Relaxed point defects in Zn2SnSiN4 (Pmn21)

Each is one defect in a periodic cell, named by the atoms that it adds and removes. Nearby atoms may have rearranged, and its site needn't be the most stable one. Unless it was free, the lattice is the bulk crystal's, which may come from another functional.

In in place of one Si atom (InN32Si7Sn8Zn16, charge -1), loosely relaxed in r2SCAN:
64
Lattice="6.3482 5.6235 -5.2562 6.3482 -5.6235 -5.2562 -6.3482 5.6235 -5.2562" pbc="T T T"
N 6.348 3.805 -14.03
N 4.597 6.618 -13.73
Zn 4.751 4.689 -13.148
N 3.18 1.815 -11.399
N 9.516 1.815 -11.398
N 3.212 7.476 -11.416
N 1.692 4.784 -11.209
N 6.348 2.124 -11.076
N 4.958 4.621 -11.12
Zn 1.596 0.891 -10.519
Zn 4.771 0.944 -10.513
Zn 7.925 0.944 -10.513
Zn 11.1 0.891 -10.519
Sn 3.228 3.678 -10.524
Si 6.348 3.786 -10.513
Zn 4.748 6.531 -10.522
Zn 1.627 6.601 -10.506
N 6.348 3.807 -8.769
N 6.348 -1.829 -8.728
N 3.155 -2.142 -8.461
N 9.541 -2.142 -8.462
N 1.753 0.994 -8.474
N 4.598 1.03 -8.492
N 8.098 1.03 -8.493
N 3.179 3.507 -8.459
N 0.001 3.834 -8.454
N -1.74 6.626 -8.465
N 1.74 6.626 -8.464
N 4.564 6.6 -8.503
Zn 1.597 -0.935 -7.892
Zn 4.714 -0.918 -7.925
Zn 7.982 -0.918 -7.925
Si 3.17 1.85 -7.892
Si 9.526 1.85 -7.892
Sn 6.348 1.952 -7.881
Zn 4.751 4.688 -7.882
Si -3.168 7.454 -7.883
Si 3.169 7.454 -7.883
Sn 0 7.577 -7.887
Sn 0.001 1.929 -7.819
Zn -1.632 4.708 -7.831
Zn 1.633 4.709 -7.83
N 3.135 1.852 -6.159
N 4.656 -0.839 -5.954
N 6.348 -3.788 -5.915
N 1.391 -1.003 -5.863
N -4.916 4.583 -5.854
N 4.917 4.583 -5.854
N 6.348 2.108 -5.813
N -1.428 4.637 -5.784
N 1.428 4.637 -5.784
N 0 2.099 -5.744
Sn 3.122 -1.945 -5.268
In 6.347 -1.807 -5.261
Zn 1.6 0.908 -5.266
Sn -3.17 3.669 -5.255
Sn 3.169 3.669 -5.255
Si 6.349 3.773 -5.258
Zn 4.721 0.978 -5.25
Si 0.001 3.782 -5.221
N 3.17 -2.117 -3.203
N 1.785 0.976 -3.247
Sn 0 1.888 -2.68
Zn 1.598 -0.935 -2.626

In in place of one Si atom (InN32Si7Sn8Zn16, charge +1), loosely relaxed in r2SCAN:
64
Lattice="6.3482 5.6235 -5.2562 6.3482 -5.6235 -5.2562 -6.3482 5.6235 -5.2562" pbc="T T T"
N 6.348 3.81 -14.038
N 4.603 6.616 -13.749
Zn 4.751 4.689 -13.164
N 3.162 1.803 -11.402
N 9.534 1.803 -11.402
N 3.216 7.468 -11.422
N 1.686 4.793 -11.225
N 6.348 2.119 -11.091
N 4.956 4.622 -11.134
Zn 1.586 0.873 -10.527
Zn 4.773 0.939 -10.523
Zn 7.923 0.939 -10.523
Zn 11.109 0.873 -10.528
Sn 3.229 3.676 -10.541
Si 6.348 3.781 -10.522
Zn 4.752 6.528 -10.531
Zn 1.628 6.608 -10.52
N 6.348 3.814 -8.774
N 6.349 -1.806 -8.737
N 3.161 -2.137 -8.467
N 9.535 -2.138 -8.466
N 1.745 0.993 -8.492
N 4.597 1.035 -8.505
N 8.099 1.035 -8.505
N 3.158 3.508 -8.475
N 0 3.832 -8.459
N -1.742 6.623 -8.476
N 1.742 6.623 -8.475
N 4.57 6.598 -8.513
Zn 1.597 -0.935 -7.908
Zn 4.712 -0.909 -7.941
Zn 7.984 -0.909 -7.94
Si 3.163 1.842 -7.904
Si 9.533 1.843 -7.904
Sn 6.348 1.95 -7.893
Zn 4.746 4.689 -7.897
Si 3.176 7.452 -7.897
Sn 0 7.578 -7.903
Sn 0 1.909 -7.822
Zn -1.637 4.721 -7.834
Zn 1.636 4.721 -7.834
N 3.132 1.844 -6.166
N 4.661 -0.83 -5.969
N 6.348 -3.77 -5.931
N 1.393 -1.001 -5.878
N -4.915 4.581 -5.871
N 4.915 4.58 -5.871
N 0 2.102 -5.751
N 6.348 2.099 -5.819
N -1.429 4.637 -5.801
N 1.429 4.637 -5.801
Sn 3.118 -1.948 -5.286
In 6.346 -1.801 -5.266
Zn 1.596 0.904 -5.275
Zn 4.72 0.985 -5.265
Sn -3.169 3.669 -5.265
Sn 3.168 3.669 -5.265
Si 6.348 3.77 -5.271
Si 0 3.79 -5.238
N 1.778 0.975 -3.257
N 3.19 -2.116 -3.219
Sn 0 1.893 -2.712
Zn 1.602 -0.934 -2.641
Si 3.172 1.828 -2.641

In in place of one Si atom (InN32Si7Sn8Zn16, atomic moments summing to 0.8 μB), loosely relaxed in r2SCAN:
64
Lattice="6.3482 5.6235 -5.2562 6.3482 -5.6235 -5.2562 -6.3482 5.6235 -5.2562" pbc="T T T"
N 6.348 3.807 -14.028
N 4.601 6.618 -13.734
Zn 4.752 4.688 -13.15
Si 3.182 7.469 -13.146
N 3.166 1.809 -11.394
N 9.531 1.809 -11.394
N 3.214 7.472 -11.412
N 1.687 4.79 -11.211
N 6.348 2.121 -11.078
N 4.957 4.62 -11.12
Zn 1.59 0.88 -10.515
Zn 4.771 0.942 -10.512
Zn 7.926 0.942 -10.512
Zn 11.106 0.88 -10.515
Sn 3.228 3.68 -10.528
Si 6.348 3.784 -10.51
Zn 4.749 6.53 -10.521
Zn 1.628 6.607 -10.505
N 6.349 3.809 -8.764
N 6.348 -1.818 -8.728
N 3.159 -2.14 -8.459
N 9.538 -2.14 -8.458
N 1.748 0.994 -8.478
N 4.597 1.034 -8.494
N 8.1 1.034 -8.494
N 3.165 3.508 -8.462
N 0.001 3.829 -8.454
N -1.741 6.624 -8.461
N 1.742 6.624 -8.461
N 4.567 6.596 -8.502
Zn 1.597 -0.936 -7.894
Zn 4.713 -0.913 -7.929
Zn 7.983 -0.914 -7.929
Si 3.167 1.846 -7.89
Sn 6.349 1.949 -7.878
Zn 4.748 4.687 -7.882
Si 3.174 7.454 -7.886
Sn 0 7.579 -7.89
Sn 0.001 1.915 -7.809
Zn -1.633 4.716 -7.826
Zn 1.634 4.717 -7.825
N 3.134 1.849 -6.156
N 4.66 -0.833 -5.955
N 6.348 -3.779 -5.922
N 1.391 -1.003 -5.864
N -4.916 4.583 -5.856
N 4.916 4.583 -5.856
N 6.348 2.103 -5.808
N -1.428 4.639 -5.789
N 1.428 4.639 -5.788
N 0 2.101 -5.74
Sn 3.12 -1.944 -5.273
In 6.347 -1.802 -5.261
Zn 1.599 0.906 -5.265
Sn -3.169 3.67 -5.253
Sn 3.168 3.67 -5.254
Si 6.348 3.77 -5.257
Zn 4.721 0.984 -5.249
Si 0 3.787 -5.223
N 3.184 -2.116 -3.206
N 1.782 0.973 -3.246
Sn 0 1.89 -2.7
Zn 1.601 -0.936 -2.626
Si 3.174 1.831 -2.629
